Relaxed structures from a DFT study of the ligand transfer O* + Hacnac → O-H* + acnac* (acnac = 4-iminopent-2-en-2-olate), which hands acnac to a top Mo atom (originally bonded to 6 O) on bare α-MoO3(010)

They can include metastable forms and reference structures, such as a clean host or a free molecule. Learned potentials proposed many of the starting structures, and made any amorphous part.

A slab (C5H9Mo18NO55), relaxed in r2SCAN+rVV10 with the first 27 atoms held:
88
Lattice="11.0355 0 0 0 11.7096 0 0 0 22.5" pbc="T T F"
O 2.753 3.767 6
O 6.432 3.767 6
O 10.111 3.767 6
O 2.753 7.671 6
O 6.432 7.671 6
O 10.111 7.671 6
O 2.753 11.574 6
O 6.432 11.574 6
O 10.111 11.574 6
Mo 2.754 3.602 7.657
Mo 6.432 3.602 7.657
Mo 10.111 3.602 7.657
Mo 2.754 7.505 7.657
Mo 6.432 7.505 7.657
Mo 10.111 7.505 7.657
Mo 2.754 11.409 7.657
Mo 6.432 11.409 7.657
Mo 10.111 11.409 7.657
O 2.754 1.868 7.876
O 6.432 1.868 7.876
O 10.111 1.868 7.876
O 2.754 5.771 7.876
O 6.432 5.771 7.876
O 10.111 5.771 7.876
O 2.754 9.674 7.876
O 6.432 9.674 7.876
O 10.111 9.674 7.876
O 0.915 3.892 8.185
O 4.593 3.892 8.183
O 8.271 3.89 8.178
O 0.915 7.798 8.179
O 4.593 7.797 8.181
O 8.271 7.799 8.178
O 0.914 11.701 8.188
O 4.594 11.698 8.18
O 8.272 11.701 8.187
O 2.75 3.897 10.039
O 6.435 3.891 10.049
O 10.112 3.896 10.024
O 2.753 7.799 10.042
O 6.431 7.799 10.04
O 10.112 7.799 10.037
O 2.75 11.701 10.035
O 10.114 11.701 10.038
O 6.433 11.706 10.056
O 0.914 2.004 10.326
O 4.589 2.009 10.315
O 8.279 2.008 10.342
O 0.915 5.918 10.304
O 4.594 5.91 10.316
O 8.272 5.918 10.287
O 0.915 9.815 10.31
O 4.592 9.817 10.322
O 8.273 9.813 10.315
Mo 0.912 4.178 10.549
Mo 0.916 0.263 10.554
Mo 4.591 0.267 10.57
Mo 8.273 0.264 10.568
Mo 4.592 4.167 10.566
Mo 8.274 4.18 10.556
Mo 0.914 8.074 10.562
Mo 4.593 8.073 10.565
Mo 8.271 8.071 10.56
O 0.92 0.106 12.226
O 4.565 0.133 12.231
O 8.299 0.097 12.23
O 0.898 4.038 12.214
O 4.576 4.031 12.229
O 8.296 4.075 12.221
O 0.908 7.933 12.225
O 4.594 7.928 12.227
O 8.275 7.92 12.223
H 10.747 0.61 13.968
H 1.584 2.077 14.087
H 9.117 1.267 14.226
N 10.134 1.335 14.301
O 7.755 2.417 14.667
H 7.854 5.502 14.659
C 10.626 2.483 14.754
C 1.072 2.584 14.905
H 1.394 3.621 14.935
C 8.345 3.449 15.012
C 9.781 3.53 15.104
H 6.502 4.503 15.244
C 7.567 4.697 15.34
H 10.234 4.455 15.436
H 1.373 2.099 15.837
H 7.795 5.037 16.352

A slab (C5H9Mo18NO55, net moment 0.8 μB), relaxed in r2SCAN+rVV10 with the first 27 atoms held:
88
Lattice="11.0355 0 0 0 11.7096 0 0 0 22.5" pbc="T T F"
O 2.753 3.767 6
O 6.432 3.767 6
O 10.111 3.767 6
O 2.753 7.671 6
O 6.432 7.671 6
O 10.111 7.671 6
O 2.753 11.574 6
O 6.432 11.574 6
O 10.111 11.574 6
Mo 2.754 3.602 7.657
Mo 6.432 3.602 7.657
Mo 10.111 3.602 7.657
Mo 2.754 7.505 7.657
Mo 6.432 7.505 7.657
Mo 10.111 7.505 7.657
Mo 2.754 11.409 7.657
Mo 6.432 11.409 7.657
Mo 10.111 11.409 7.657
O 2.754 1.868 7.876
O 6.432 1.868 7.876
O 10.111 1.868 7.876
O 2.754 5.771 7.876
O 6.432 5.771 7.876
O 10.111 5.771 7.876
O 2.754 9.674 7.876
O 6.432 9.674 7.876
O 10.111 9.674 7.876
O 0.915 3.891 8.185
O 4.593 3.891 8.182
O 8.271 3.89 8.18
O 0.915 7.797 8.18
O 4.593 7.796 8.18
O 8.271 7.798 8.179
O 0.914 11.701 8.188
O 4.593 11.698 8.181
O 8.272 11.7 8.187
O 2.75 3.898 10.044
O 10.113 3.898 10.023
O 2.753 7.801 10.042
O 6.432 7.801 10.038
O 10.111 7.801 10.037
O 2.749 11.704 10.037
O 10.114 11.703 10.035
O 6.434 3.894 10.05
O 6.434 11.708 10.053
O 0.913 2 10.331
O 4.589 2.006 10.323
O 8.279 2.005 10.34
O 0.914 5.915 10.312
O 4.594 5.906 10.32
O 8.272 5.914 10.293
O 0.914 9.814 10.313
O 4.592 9.815 10.324
O 8.273 9.812 10.319
Mo 0.916 0.256 10.555
Mo 4.592 0.26 10.571
Mo 8.273 0.258 10.566
Mo 0.912 4.173 10.553
Mo 4.593 4.162 10.571
Mo 8.274 4.173 10.556
Mo 0.915 8.07 10.563
Mo 4.594 8.067 10.566
Mo 8.272 8.066 10.561
O 0.91 0.103 12.23
O 4.57 0.127 12.234
O 8.301 0.098 12.231
O 0.89 4.032 12.22
O 4.58 4.03 12.236
O 8.302 4.064 12.223
O 0.909 7.933 12.227
O 4.595 7.926 12.229
O 8.275 7.917 12.225
H 10.728 0.614 13.912
H 1.564 2.066 14.077
H 9.096 1.258 14.199
N 10.114 1.328 14.275
H 7.826 5.473 14.642
O 7.73 2.388 14.677
C 10.606 2.465 14.743
C 1.05 2.573 14.893
H 1.368 3.611 14.921
C 8.311 3.426 15.014
C 9.753 3.507 15.11
H 6.47 4.481 15.231
C 7.535 4.674 15.33
H 10.203 4.429 15.45
H 1.351 2.09 15.827
H 7.761 5.023 16.34

A slab (C5H9Mo18NO55), relaxed in r2SCAN+rVV10 with the first 27 atoms held:
88
Lattice="11.0355 0 0 0 11.7096 0 0 0 22.5" pbc="T T F"
O 2.753 3.767 6
O 6.432 3.767 6
O 10.111 3.767 6
O 2.753 7.671 6
O 6.432 7.671 6
O 10.111 7.671 6
O 2.753 11.574 6
O 6.432 11.574 6
O 10.111 11.574 6
Mo 2.754 3.602 7.657
Mo 6.432 3.602 7.657
Mo 10.111 3.602 7.657
Mo 2.754 7.505 7.657
Mo 6.432 7.505 7.657
Mo 10.111 7.505 7.657
Mo 2.754 11.409 7.657
Mo 6.432 11.409 7.657
Mo 10.111 11.409 7.657
O 2.754 1.868 7.876
O 6.432 1.868 7.876
O 10.111 1.868 7.876
O 2.754 5.771 7.876
O 6.432 5.771 7.876
O 10.111 5.771 7.876
O 2.754 9.674 7.876
O 6.432 9.674 7.876
O 10.111 9.674 7.876
O 0.916 3.892 8.183
O 4.591 3.892 8.184
O 8.27 3.893 8.179
O 0.912 7.8 8.189
O 4.593 7.797 8.171
O 8.275 7.8 8.184
O 0.914 11.698 8.183
O 4.593 11.7 8.182
O 8.272 11.698 8.182
O 6.435 3.889 10.046
O 10.108 3.892 10.028
O 2.761 7.797 10.017
O 6.427 7.796 10.012
O 2.753 11.705 10.048
O 6.433 11.705 10.044
O 2.75 3.892 10.067
O 10.111 7.797 10.06
O 10.109 11.7 10.058
O 0.909 2.015 10.322
O 4.594 2.013 10.321
O 8.272 2.013 10.313
O 0.91 5.902 10.288
O 4.596 5.908 10.309
O 8.27 5.908 10.288
O 0.917 9.819 10.344
O 4.595 9.821 10.313
O 8.263 9.825 10.343
Mo 0.914 0.271 10.579
Mo 4.593 0.271 10.567
Mo 8.271 0.275 10.576
Mo 0.908 4.168 10.562
Mo 4.594 4.17 10.571
Mo 8.273 4.176 10.553
Mo 0.925 8.074 10.553
Mo 4.597 8.079 10.551
Mo 8.265 8.081 10.55
O 0.926 0.149 12.24
O 4.598 0.128 12.229
O 8.257 0.153 12.24
O 4.608 4.042 12.235
O 8.296 4.05 12.222
O 0.856 4.065 12.235
O 1.006 7.877 12.208
O 4.6 7.926 12.212
O 8.208 7.883 12.205
H 10.519 5.435 13.718
H 10.517 7.209 13.696
N 10.133 6.317 14.014
O 10.04 8.967 14.037
H 7.793 4.75 14.649
H 8.55 10.911 14.7
C 9.136 6.375 14.892
C 9.121 8.863 14.865
C 8.633 7.593 15.328
H 9.308 4.303 15.423
C 8.55 5.085 15.362
C 8.488 10.108 15.432
H 7.454 9.948 15.734
H 7.817 7.573 16.037
H 8.076 5.204 16.333
H 9.053 10.415 16.318

A slab (C5H9Mo18NO55), relaxed in r2SCAN+rVV10 with the first 27 atoms held:
88
Lattice="11.0355 0 0 0 11.7096 0 0 0 22.5" pbc="T T F"
O 2.753 3.767 6
O 6.432 3.767 6
O 10.111 3.767 6
O 2.753 7.671 6
O 6.432 7.671 6
O 10.111 7.671 6
O 2.753 11.574 6
O 6.432 11.574 6
O 10.111 11.574 6
Mo 2.754 3.602 7.657
Mo 6.432 3.602 7.657
Mo 10.111 3.602 7.657
Mo 2.754 7.505 7.657
Mo 6.432 7.505 7.657
Mo 10.111 7.505 7.657
Mo 2.754 11.409 7.657
Mo 6.432 11.409 7.657
Mo 10.111 11.409 7.657
O 2.754 1.868 7.876
O 6.432 1.868 7.876
O 10.111 1.868 7.876
O 2.754 5.771 7.876
O 6.432 5.771 7.876
O 10.111 5.771 7.876
O 2.754 9.674 7.876
O 6.432 9.674 7.876
O 10.111 9.674 7.876
O 0.914 3.895 8.187
O 4.592 3.892 8.179
O 8.272 3.891 8.183
O 0.913 7.796 8.19
O 4.592 7.796 8.176
O 8.274 7.797 8.184
O 0.914 11.698 8.18
O 4.593 11.699 8.181
O 8.271 11.698 8.182
O 2.75 3.895 10.039
O 6.432 3.9 10.042
O 10.114 3.895 10.044
O 2.754 7.8 10.03
O 6.429 7.8 10.023
O 2.752 11.707 10.042
O 6.432 11.705 10.042
O 10.111 11.705 10.046
O 10.115 7.8 10.052
O 0.914 2.013 10.31
O 4.592 2.01 10.32
O 8.273 2.01 10.322
O 0.915 5.899 10.321
O 4.589 5.907 10.313
O 8.276 5.906 10.297
O 0.916 9.82 10.334
O 4.591 9.811 10.323
O 8.274 9.811 10.332
Mo 0.914 0.269 10.57
Mo 4.592 0.263 10.566
Mo 8.27 0.263 10.571
Mo 0.915 4.158 10.559
Mo 4.591 4.161 10.566
Mo 8.269 4.164 10.558
Mo 0.92 8.076 10.556
Mo 4.595 8.065 10.56
Mo 8.267 8.063 10.555
O 0.915 0.149 12.233
O 4.593 0.127 12.229
O 8.264 0.131 12.235
O 0.92 4.021 12.236
O 4.587 4.033 12.23
O 8.263 4.046 12.227
O 0.956 7.907 12.22
O 4.61 7.919 12.224
O 8.214 7.896 12.217
H 0.473 5.342 13.821
H 10.986 7.021 14.076
N 10.858 6.014 14.201
H 10.139 3.56 14.325
O 9.984 8.477 14.591
H 6.967 8.67 14.64
C 9.738 5.616 14.783
H 8.505 3.875 14.936
C 9.552 4.156 15.024
C 8.94 7.976 15.024
C 8.78 6.547 15.188
H 8.051 9.887 15.346
C 7.761 8.84 15.374
H 7.862 6.169 15.617
H 9.885 3.918 16.038
H 7.356 8.582 16.354

A slab (C5H9Mo18NO55), relaxed in r2SCAN+rVV10 with the first 27 atoms held:
88
Lattice="11.0355 0 0 0 11.7096 0 0 0 22.5" pbc="T T F"
O 2.753 3.767 6
O 6.432 3.767 6
O 10.111 3.767 6
O 2.753 7.671 6
O 6.432 7.671 6
O 10.111 7.671 6
O 2.753 11.574 6
O 6.432 11.574 6
O 10.111 11.574 6
Mo 2.754 3.602 7.657
Mo 6.432 3.602 7.657
Mo 10.111 3.602 7.657
Mo 2.754 7.505 7.657
Mo 6.432 7.505 7.657
Mo 10.111 7.505 7.657
Mo 2.754 11.409 7.657
Mo 6.432 11.409 7.657
Mo 10.111 11.409 7.657
O 2.754 1.868 7.876
O 6.432 1.868 7.876
O 10.111 1.868 7.876
O 2.754 5.771 7.876
O 6.432 5.771 7.876
O 10.111 5.771 7.876
O 2.754 9.674 7.876
O 6.432 9.674 7.876
O 10.111 9.674 7.876
O 0.915 3.892 8.185
O 4.593 3.892 8.182
O 8.271 3.89 8.178
O 0.915 7.798 8.18
O 4.593 7.797 8.181
O 8.271 7.799 8.178
O 0.914 11.701 8.187
O 4.593 11.699 8.181
O 8.271 11.701 8.187
O 2.751 3.896 10.041
O 6.435 3.891 10.05
O 10.112 3.896 10.025
O 2.753 7.799 10.042
O 6.431 7.799 10.039
O 10.112 7.799 10.037
O 2.749 11.701 10.038
O 10.113 11.7 10.034
O 6.432 11.705 10.051
O 0.914 2.004 10.323
O 4.589 2.009 10.318
O 8.278 2.008 10.342
O 0.915 5.918 10.308
O 4.594 5.91 10.315
O 8.272 5.918 10.287
O 0.915 9.816 10.311
O 4.592 9.817 10.32
O 8.273 9.812 10.31
Mo 0.913 4.178 10.55
Mo 0.914 0.264 10.554
Mo 4.59 0.266 10.569
Mo 8.271 0.263 10.563
Mo 4.593 4.168 10.568
Mo 8.275 4.18 10.557
Mo 0.914 8.075 10.562
Mo 4.593 8.073 10.565
Mo 8.271 8.071 10.559
O 0.911 0.111 12.227
O 4.571 0.129 12.23
O 8.293 0.091 12.225
O 0.897 4.034 12.215
O 4.579 4.034 12.23
O 8.298 4.074 12.221
O 0.908 7.935 12.225
O 4.595 7.929 12.226
O 8.274 7.923 12.222
H 10.692 0.627 13.951
H 1.519 2.098 14.121
H 9.055 1.275 14.194
N 10.071 1.346 14.285
O 7.682 2.411 14.636
H 7.701 5.456 14.6
C 10.551 2.487 14.768
C 0.994 2.59 14.941
C 8.263 3.439 15.011
H 1.313 3.628 14.993
C 9.697 3.522 15.128
H 6.412 4.461 15.312
C 7.476 4.681 15.338
H 10.141 4.441 15.485
H 1.285 2.09 15.869
H 7.757 5.078 16.315

A slab (C5H9Mo18NO55), relaxed in r2SCAN+rVV10 with the first 27 atoms held:
88
Lattice="11.0355 0 0 0 11.7096 0 0 0 22.5" pbc="T T F"
O 2.753 3.767 6
O 6.432 3.767 6
O 10.111 3.767 6
O 2.753 7.671 6
O 6.432 7.671 6
O 10.111 7.671 6
O 2.753 11.574 6
O 6.432 11.574 6
O 10.111 11.574 6
Mo 2.754 3.602 7.657
Mo 6.432 3.602 7.657
Mo 10.111 3.602 7.657
Mo 2.754 7.505 7.657
Mo 6.432 7.505 7.657
Mo 10.111 7.505 7.657
Mo 2.754 11.409 7.657
Mo 6.432 11.409 7.657
Mo 10.111 11.409 7.657
O 2.754 1.868 7.876
O 6.432 1.868 7.876
O 10.111 1.868 7.876
O 2.754 5.771 7.876
O 6.432 5.771 7.876
O 10.111 5.771 7.876
O 2.754 9.674 7.876
O 6.432 9.674 7.876
O 10.111 9.674 7.876
O 0.915 3.892 8.185
O 4.593 3.891 8.182
O 8.271 3.889 8.181
O 0.915 7.796 8.18
O 4.592 7.796 8.18
O 8.271 7.798 8.178
O 0.914 11.701 8.188
O 4.593 11.698 8.181
O 8.272 11.7 8.187
O 2.75 3.898 10.044
O 10.113 3.898 10.023
O 2.753 7.801 10.042
O 6.432 7.801 10.038
O 10.111 7.802 10.037
O 2.749 11.704 10.039
O 10.114 11.704 10.035
O 6.435 3.894 10.051
O 6.434 11.708 10.051
O 0.913 2 10.328
O 4.589 2.006 10.323
O 8.279 2.005 10.341
O 0.914 5.915 10.315
O 4.594 5.906 10.32
O 8.272 5.914 10.292
O 0.914 9.816 10.315
O 4.592 9.814 10.323
O 8.273 9.812 10.317
Mo 0.915 0.257 10.556
Mo 4.592 0.26 10.571
Mo 8.272 0.258 10.565
Mo 0.912 4.173 10.553
Mo 4.593 4.161 10.572
Mo 8.275 4.173 10.556
Mo 0.914 8.071 10.564
Mo 4.593 8.067 10.566
Mo 8.271 8.067 10.56
O 0.906 0.108 12.231
O 4.574 0.125 12.233
O 8.299 0.096 12.23
O 0.889 4.029 12.22
O 4.58 4.031 12.236
O 8.304 4.066 12.222
O 0.906 7.935 12.228
O 4.596 7.926 12.229
O 8.273 7.918 12.224
H 10.715 0.652 13.891
H 1.541 2.095 14.118
H 9.076 1.28 14.166
N 10.092 1.357 14.256
H 7.711 5.444 14.604
O 7.697 2.393 14.651
C 10.57 2.488 14.752
C 1.011 2.6 14.925
C 8.267 3.428 15.015
H 1.325 3.64 14.959
C 9.706 3.517 15.127
H 6.414 4.448 15.301
C 7.478 4.667 15.338
H 10.147 4.437 15.489
H 1.299 2.121 15.865
H 7.75 5.061 16.32

A slab (C5H9Mo18NO55), relaxed in r2SCAN+rVV10 with the first 27 atoms held:
88
Lattice="11.0355 0 0 0 11.7096 0 0 0 22.5" pbc="T T F"
O 2.753 3.767 6
O 6.432 3.767 6
O 10.111 3.767 6
O 2.753 7.671 6
O 6.432 7.671 6
O 10.111 7.671 6
O 2.753 11.574 6
O 6.432 11.574 6
O 10.111 11.574 6
Mo 2.754 3.602 7.657
Mo 6.432 3.602 7.657
Mo 10.111 3.602 7.657
Mo 2.754 7.505 7.657
Mo 6.432 7.505 7.657
Mo 10.111 7.505 7.657
Mo 2.754 11.409 7.657
Mo 6.432 11.409 7.657
Mo 10.111 11.409 7.657
O 2.754 1.868 7.876
O 6.432 1.868 7.876
O 10.111 1.868 7.876
O 2.754 5.771 7.876
O 6.432 5.771 7.876
O 10.111 5.771 7.876
O 2.754 9.674 7.876
O 6.432 9.674 7.876
O 10.111 9.674 7.876
O 0.9 11.672 8.044
O 4.603 0.002 8.174
O 8.267 0 8.239
O 0.91 3.875 8.208
O 4.595 3.894 8.195
O 8.273 3.891 8.193
O 0.916 7.805 8.195
O 4.596 7.785 8.183
O 8.273 7.795 8.19
O 2.765 3.923 10.015
O 6.422 3.894 10.04
O 2.775 7.727 10.043
O 10.114 7.835 10.042
O 2.76 11.632 10.011
O 6.383 11.646 9.964
O 10.104 3.87 10.101
O 6.437 7.789 10.053
O 0.887 5.917 10.214
O 10.056 0.054 10.289
O 4.551 1.986 10.311
O 8.279 5.921 10.292
O 4.573 9.789 10.28
O 8.254 9.83 10.317
H 2.239 10.821 10.272
O 8.165 2.023 10.362
O 4.624 5.908 10.358
Mo 4.577 0.25 10.524
O 0.971 2.056 10.52
O 1.08 9.776 10.468
Mo 8.161 0.285 10.591
Mo 0.928 4.212 10.552
Mo 4.594 4.172 10.55
Mo 8.266 4.193 10.575
Mo 0.926 8.065 10.569
Mo 4.589 8.064 10.566
Mo 8.275 8.1 10.554
Mo 0.156 0.914 11.59
O 4.646 0.037 12.186
O 7.956 0.074 12.239
O 4.547 3.958 12.213
O 8.212 4.095 12.239
O 1.028 4.18 12.223
O 0.913 7.777 12.224
O 8.294 7.94 12.219
O 4.583 7.956 12.234
H 2.533 1.774 12.469
O 10.196 1.897 12.497
O 11.005 10.997 12.743
N 1.884 1.053 12.767
C 2.187 0.539 13.945
H 10.627 8.658 13.935
C 0.353 10.634 13.928
H 3.855 1.89 14.145
C 1.427 11.233 14.549
C 10.578 9.557 14.552
H 9.532 9.871 14.574
C 3.374 1.073 14.68
H 4.104 0.275 14.828
H 1.724 10.884 15.527
H 10.921 9.329 15.557
H 3.059 1.422 15.665

A slab (C5H9Mo18NO55), relaxed in r2SCAN+rVV10 with the first 27 atoms held:
88
Lattice="11.0355 0 0 0 11.7096 0 0 0 22.5" pbc="T T F"
O 2.753 3.767 6
O 6.432 3.767 6
O 10.111 3.767 6
O 2.753 7.671 6
O 6.432 7.671 6
O 10.111 7.671 6
O 2.753 11.574 6
O 6.432 11.574 6
O 10.111 11.574 6
Mo 2.754 3.602 7.657
Mo 6.432 3.602 7.657
Mo 10.111 3.602 7.657
Mo 2.754 7.505 7.657
Mo 6.432 7.505 7.657
Mo 10.111 7.505 7.657
Mo 2.754 11.409 7.657
Mo 6.432 11.409 7.657
Mo 10.111 11.409 7.657
O 2.754 1.868 7.876
O 6.432 1.868 7.876
O 10.111 1.868 7.876
O 2.754 5.771 7.876
O 6.432 5.771 7.876
O 10.111 5.771 7.876
O 2.754 9.674 7.876
O 6.432 9.674 7.876
O 10.111 9.674 7.876
O 0.915 3.895 8.189
O 4.592 3.893 8.182
O 8.272 3.895 8.183
O 0.914 7.795 8.184
O 4.593 7.796 8.18
O 8.272 7.796 8.183
O 0.912 11.7 8.183
O 4.592 11.7 8.174
O 8.274 11.699 8.183
O 2.75 3.895 10.044
O 6.432 3.896 10.042
O 10.115 3.893 10.037
O 2.752 7.797 10.041
O 6.433 7.796 10.041
O 10.111 7.8 10.045
O 2.757 11.701 10.026
O 6.425 11.705 10.016
O 10.112 11.703 10.075
O 0.916 2.009 10.31
O 4.589 2.013 10.312
O 8.275 2.011 10.294
O 0.912 5.907 10.327
O 4.59 5.91 10.319
O 8.274 5.906 10.322
O 0.917 9.823 10.324
O 4.591 9.815 10.313
O 8.267 9.818 10.325
Mo 0.921 0.268 10.565
Mo 4.592 0.269 10.555
Mo 8.261 0.27 10.559
Mo 0.915 4.169 10.557
Mo 4.594 4.169 10.565
Mo 8.272 4.163 10.558
Mo 0.915 8.082 10.566
Mo 4.593 8.075 10.564
Mo 8.271 8.076 10.568
O 0.98 0.143 12.23
O 4.604 0.126 12.218
O 8.167 0.154 12.219
O 0.907 4.01 12.23
O 4.594 4.026 12.228
O 8.275 4.008 12.222
O 0.917 7.929 12.226
O 4.598 7.936 12.226
O 8.265 7.928 12.229
H 0.344 2.695 13.884
H 10.977 0.974 14.056
N 10.777 1.962 14.223
H 9.856 4.344 14.438
O 10.058 11.14 14.456
H 7.057 10.741 14.617
C 9.63 2.247 14.83
C 9.001 11.55 14.954
C 9.346 3.681 15.136
H 8.278 3.883 15.098
C 8.75 1.238 15.201
H 8.256 9.563 15.19
C 7.898 10.584 15.297
H 7.817 1.529 15.665
H 9.701 3.909 16.144
H 7.528 10.752 16.31

A slab (C5H9Mo18NO55), relaxed in r2SCAN+rVV10 with the first 27 atoms held:
88
Lattice="11.0355 0 0 0 11.7096 0 0 0 22.5" pbc="T T F"
O 2.753 3.767 6
O 6.432 3.767 6
O 10.111 3.767 6
O 2.753 7.671 6
O 6.432 7.671 6
O 10.111 7.671 6
O 2.753 11.574 6
O 6.432 11.574 6
O 10.111 11.574 6
Mo 2.754 3.602 7.657
Mo 6.432 3.602 7.657
Mo 10.111 3.602 7.657
Mo 2.754 7.505 7.657
Mo 6.432 7.505 7.657
Mo 10.111 7.505 7.657
Mo 2.754 11.409 7.657
Mo 6.432 11.409 7.657
Mo 10.111 11.409 7.657
O 2.754 1.868 7.876
O 6.432 1.868 7.876
O 10.111 1.868 7.876
O 2.754 5.771 7.876
O 6.432 5.771 7.876
O 10.111 5.771 7.876
O 2.754 9.674 7.876
O 6.432 9.674 7.876
O 10.111 9.674 7.876
O 0.914 3.895 8.19
O 4.592 3.892 8.181
O 8.272 3.894 8.183
O 0.914 7.795 8.184
O 4.593 7.795 8.18
O 8.272 7.795 8.183
O 0.912 11.699 8.184
O 4.593 11.7 8.174
O 8.274 11.698 8.183
O 2.749 3.897 10.043
O 6.432 3.899 10.041
O 10.115 3.896 10.034
O 2.752 7.799 10.041
O 6.434 7.799 10.04
O 10.111 7.802 10.044
O 2.757 11.703 10.027
O 6.428 11.706 10.019
O 10.112 11.705 10.069
O 0.915 2.006 10.31
O 4.59 2.009 10.315
O 8.275 2.008 10.293
O 0.912 5.904 10.331
O 4.59 5.908 10.321
O 8.274 5.904 10.329
O 0.917 9.821 10.326
O 4.592 9.813 10.316
O 8.268 9.818 10.328
Mo 0.922 0.262 10.564
Mo 4.594 0.263 10.558
Mo 8.264 0.264 10.558
Mo 0.914 4.163 10.556
Mo 4.594 4.163 10.566
Mo 8.271 4.158 10.556
Mo 0.916 8.077 10.567
Mo 4.595 8.069 10.565
Mo 8.272 8.072 10.569
O 0.977 0.141 12.231
O 4.606 0.123 12.222
O 8.188 0.153 12.223
O 0.902 4.004 12.231
O 4.595 4.023 12.23
O 8.277 3.998 12.222
O 0.918 7.925 12.228
O 4.6 7.933 12.229
O 8.266 7.928 12.232
H 0.348 2.701 13.833
H 10.991 0.982 14.04
N 10.79 1.972 14.2
H 9.879 4.36 14.406
O 10.084 11.149 14.488
H 7.072 10.771 14.598
C 9.651 2.266 14.809
H 8.293 3.9 15.048
C 9.017 11.559 14.96
C 9.361 3.7 15.1
C 8.769 1.255 15.194
H 8.254 9.578 15.178
C 7.904 10.602 15.287
H 7.837 1.552 15.656
H 9.703 3.933 16.112
H 7.524 10.769 16.297

A slab (C5H9Mo18NO55), relaxed in r2SCAN+rVV10 with the first 27 atoms held:
88
Lattice="11.0355 0 0 0 11.7096 0 0 0 22.5" pbc="T T F"
O 2.753 3.767 6
O 6.432 3.767 6
O 10.111 3.767 6
O 2.753 7.671 6
O 6.432 7.671 6
O 10.111 7.671 6
O 2.753 11.574 6
O 6.432 11.574 6
O 10.111 11.574 6
Mo 2.754 3.602 7.657
Mo 6.432 3.602 7.657
Mo 10.111 3.602 7.657
Mo 2.754 7.505 7.657
Mo 6.432 7.505 7.657
Mo 10.111 7.505 7.657
Mo 2.754 11.409 7.657
Mo 6.432 11.409 7.657
Mo 10.111 11.409 7.657
O 2.754 1.868 7.876
O 6.432 1.868 7.876
O 10.111 1.868 7.876
O 2.754 5.771 7.876
O 6.432 5.771 7.876
O 10.111 5.771 7.876
O 2.754 9.674 7.876
O 6.432 9.674 7.876
O 10.111 9.674 7.876
O 0.916 3.896 8.189
O 4.591 3.893 8.184
O 8.271 3.897 8.18
O 0.914 7.794 8.187
O 4.592 7.795 8.182
O 8.272 7.796 8.183
O 0.913 11.698 8.182
O 4.592 11.701 8.173
O 8.275 11.7 8.18
O 6.434 3.898 10.043
O 10.108 3.894 10.024
O 2.753 7.797 10.05
O 6.435 7.794 10.042
O 2.761 11.703 10.027
O 6.429 11.703 10.016
O 2.749 3.893 10.059
O 10.11 7.801 10.052
O 10.111 11.699 10.071
O 0.907 2.005 10.289
O 4.595 2.014 10.315
O 8.272 2.018 10.288
O 0.911 5.901 10.341
O 4.592 5.91 10.32
O 8.276 5.912 10.326
O 0.917 9.822 10.332
O 4.597 9.815 10.314
O 8.267 9.822 10.326
Mo 0.925 0.266 10.563
Mo 4.597 0.271 10.557
Mo 8.265 0.28 10.554
Mo 0.907 4.16 10.56
Mo 4.593 4.169 10.569
Mo 8.271 4.171 10.555
Mo 0.914 8.079 10.575
Mo 4.594 8.075 10.567
Mo 8.27 8.084 10.572
O 4.607 0.125 12.219
O 1.002 0.165 12.227
O 8.207 0.164 12.216
O 0.861 3.983 12.228
O 4.604 4.028 12.232
O 8.291 4.007 12.22
O 0.922 7.928 12.233
O 4.601 7.938 12.229
O 8.254 7.937 12.234
H 10.711 2.631 13.725
H 10.599 0.859 13.779
N 10.26 1.787 14.043
O 10.012 10.868 14.154
H 7.347 9.783 14.593
H 7.738 3.356 14.796
C 9.214 1.826 14.86
C 9.021 11.055 14.878
H 9.38 3.965 15.007
C 8.602 0.656 15.294
C 8.696 3.162 15.281
H 8.764 8.97 15.259
C 8.175 9.883 15.301
H 7.742 0.751 15.943
H 7.745 10.02 16.294
H 8.533 3.181 16.359

A slab (C5H9Mo18NO55), relaxed in r2SCAN+rVV10 with the first 27 atoms held:
88
Lattice="11.0355 0 0 0 11.7096 0 0 0 22.5" pbc="T T F"
O 2.753 3.767 6
O 6.432 3.767 6
O 10.111 3.767 6
O 2.753 7.671 6
O 6.432 7.671 6
O 10.111 7.671 6
O 2.753 11.574 6
O 6.432 11.574 6
O 10.111 11.574 6
Mo 2.754 3.602 7.657
Mo 6.432 3.602 7.657
Mo 10.111 3.602 7.657
Mo 2.754 7.505 7.657
Mo 6.432 7.505 7.657
Mo 10.111 7.505 7.657
Mo 2.754 11.409 7.657
Mo 6.432 11.409 7.657
Mo 10.111 11.409 7.657
O 2.754 1.868 7.876
O 6.432 1.868 7.876
O 10.111 1.868 7.876
O 2.754 5.771 7.876
O 6.432 5.771 7.876
O 10.111 5.771 7.876
O 2.754 9.674 7.876
O 6.432 9.674 7.876
O 10.111 9.674 7.876
O 0.914 3.894 8.191
O 4.592 3.892 8.18
O 8.273 3.894 8.184
O 0.914 7.795 8.183
O 4.593 7.795 8.18
O 8.272 7.795 8.183
O 0.912 11.7 8.185
O 4.592 11.699 8.175
O 8.274 11.698 8.183
O 2.75 3.897 10.039
O 6.432 3.899 10.038
O 10.116 3.896 10.038
O 2.752 7.801 10.041
O 6.434 7.8 10.041
O 10.111 7.803 10.042
O 2.756 11.703 10.031
O 6.428 11.707 10.021
O 10.112 11.706 10.066
O 0.915 2.006 10.316
O 4.589 2.009 10.313
O 8.275 2.007 10.293
O 0.911 5.905 10.325
O 4.59 5.907 10.322
O 8.276 5.903 10.33
O 0.916 9.821 10.327
O 4.593 9.813 10.319
O 8.269 9.818 10.328
Mo 0.92 0.261 10.566
Mo 4.594 0.261 10.559
Mo 8.264 0.263 10.558
Mo 0.916 4.164 10.554
Mo 4.593 4.161 10.565
Mo 8.27 4.157 10.556
Mo 0.915 8.076 10.566
Mo 4.593 8.068 10.566
Mo 8.271 8.071 10.569
O 0.968 0.137 12.234
O 4.609 0.127 12.224
O 8.194 0.155 12.223
O 0.917 4.012 12.23
O 4.593 4.02 12.229
O 8.268 3.997 12.221
O 0.915 7.924 12.227
O 4.598 7.932 12.229
O 8.268 7.927 12.231
H 0.503 2.694 13.855
H 0 1.01 14.108
N 10.892 2.015 14.23
H 10.041 4.454 14.237
H 6.957 11.112 14.624
O 10.023 11.252 14.589
C 9.749 2.401 14.775
C 8.962 0.033 14.987
C 9.546 3.861 15.005
H 8.489 4.112 15.021
C 8.789 1.462 15.152
H 8.049 9.824 15.185
C 7.779 10.871 15.303
H 7.854 1.832 15.552
H 9.981 4.132 15.971
H 7.421 11.055 16.319
